Relaxed structures: Ag(111) on CaSnO3(001) (orthorhombic perovskite structure)

The metal film is strained to fit the substrate, and the learned potential PET-MAD placed it. DFT then relaxed the substrate's upper half and the film's two nearest planes, with the rest of the film rigid.

The substrate's slab alone (16 Ca, 48 O and 16 Sn atoms), relaxed in r2SCAN+rVV10:
80
Lattice="5.6703 0 0 0 15.7398 0 0 0 30.3301" pbc="T T F"
O 4.706 0.076 5.5
O 4.706 3.852 5.5
O 4.706 7.945 5.5
O 4.706 11.722 5.5
O 2.537 5.899 5.723
O 2.537 13.768 5.723
Ca 0.145 5.899 5.983
Ca 0.145 13.769 5.983
Ca 0.12 1.964 6.239
Ca 0.12 9.834 6.239
Sn 3.008 4.014 6.45
Sn 3.008 11.884 6.45
O 2.511 1.964 6.548
Sn 3.007 7.784 6.45
O 2.511 9.834 6.548
Sn 3.007 15.654 6.45
O 1.186 4.285 7.424
O 1.185 7.514 7.425
O 1.186 12.154 7.424
O 1.185 15.384 7.425
O 3.879 4.288 8.237
O 3.878 7.513 8.238
O 3.879 12.158 8.237
O 3.878 15.382 8.238
O 5.418 1.965 8.521
O 5.418 9.835 8.521
Sn 0.018 0.006 9.113
Sn 0.017 3.926 9.112
Sn 0.018 7.875 9.113
Sn 0.017 11.796 9.112
Ca 3.108 1.966 9.19
Ca 2.519 5.899 9.153
Ca 3.108 9.836 9.19
Ca 2.519 13.769 9.153
O 0.235 5.901 9.661
O 0.235 13.771 9.661
O 1.697 0.428 10.229
O 1.697 3.507 10.229
O 1.697 8.297 10.229
O 1.697 11.377 10.229
O 4.533 0.441 10.815
O 4.533 3.491 10.815
O 4.533 8.311 10.815
O 4.533 11.361 10.815
O 3.076 5.901 11.375
O 3.076 13.771 11.375
Ca 0.279 1.966 11.85
Ca 0.279 9.836 11.85
Sn 2.857 0.008 11.928
Sn 2.857 3.925 11.928
Ca 5.359 5.901 11.89
Sn 2.857 7.877 11.928
Sn 2.857 11.795 11.928
Ca 5.359 13.771 11.89
O 2.583 1.966 12.524
O 2.583 9.836 12.524
O 1.049 4.291 12.804
O 1.049 7.511 12.804
O 1.049 12.161 12.804
O 1.049 15.381 12.804
O 4.028 4.288 13.614
O 4.027 7.514 13.615
O 4.028 12.158 13.614
O 4.027 15.384 13.615
O 5.349 1.966 14.498
O 5.349 9.836 14.498
Sn 0.178 4.016 14.592
Sn 0.178 7.786 14.591
Sn 0.178 11.886 14.592
Sn 0.178 15.656 14.591
Ca 2.961 1.966 14.803
Ca 2.961 9.836 14.803
Ca 2.986 5.901 15.055
Ca 2.986 13.771 15.055
O 5.378 5.901 15.319
O 5.378 13.771 15.319
O 1.878 0.078 15.54
O 1.878 3.855 15.54
O 1.878 7.947 15.54
O 1.878 11.725 15.54

The strained film alone (48 Ag atoms), relaxed in r2SCAN+rVV10:
48
Lattice="5.6703 0 0 0 15.7398 0 0 0 30.3301" pbc="T T F"
Ag 2.381 0.42 17.836
Ag 5.217 0.42 17.836
Ag 0.964 3.043 17.836
Ag 3.799 3.043 17.836
Ag 2.381 5.666 17.836
Ag 5.217 5.666 17.836
Ag 0.964 8.29 17.836
Ag 3.799 8.29 17.836
Ag 2.381 10.913 17.836
Ag 5.217 10.913 17.836
Ag 0.964 13.536 17.836
Ag 3.799 13.536 17.836
Ag 0.965 1.366 20.139
Ag 3.8 1.366 20.139
Ag 2.383 3.989 20.139
Ag 5.218 3.989 20.139
Ag 0.965 6.612 20.139
Ag 3.8 6.612 20.139
Ag 2.383 9.236 20.139
Ag 5.218 9.236 20.139
Ag 0.965 11.859 20.139
Ag 3.8 11.859 20.139
Ag 2.383 14.482 20.139
Ag 5.218 14.482 20.139
Ag 2.385 2.317 22.429
Ag 5.22 2.317 22.429
Ag 0.968 4.94 22.429
Ag 3.803 4.94 22.429
Ag 2.385 7.563 22.429
Ag 5.22 7.563 22.429
Ag 0.968 10.187 22.429
Ag 3.803 10.187 22.429
Ag 2.385 12.81 22.429
Ag 5.22 12.81 22.429
Ag 0.968 15.433 22.429
Ag 3.803 15.433 22.429
Ag 2.385 0.568 24.782
Ag 5.22 0.568 24.782
Ag 0.967 3.191 24.782
Ag 3.803 3.191 24.782
Ag 2.385 5.814 24.782
Ag 5.22 5.814 24.782
Ag 0.967 8.438 24.782
Ag 3.803 8.438 24.782
Ag 2.385 11.061 24.782
Ag 5.22 11.061 24.782
Ag 0.967 13.684 24.782
Ag 3.803 13.684 24.782
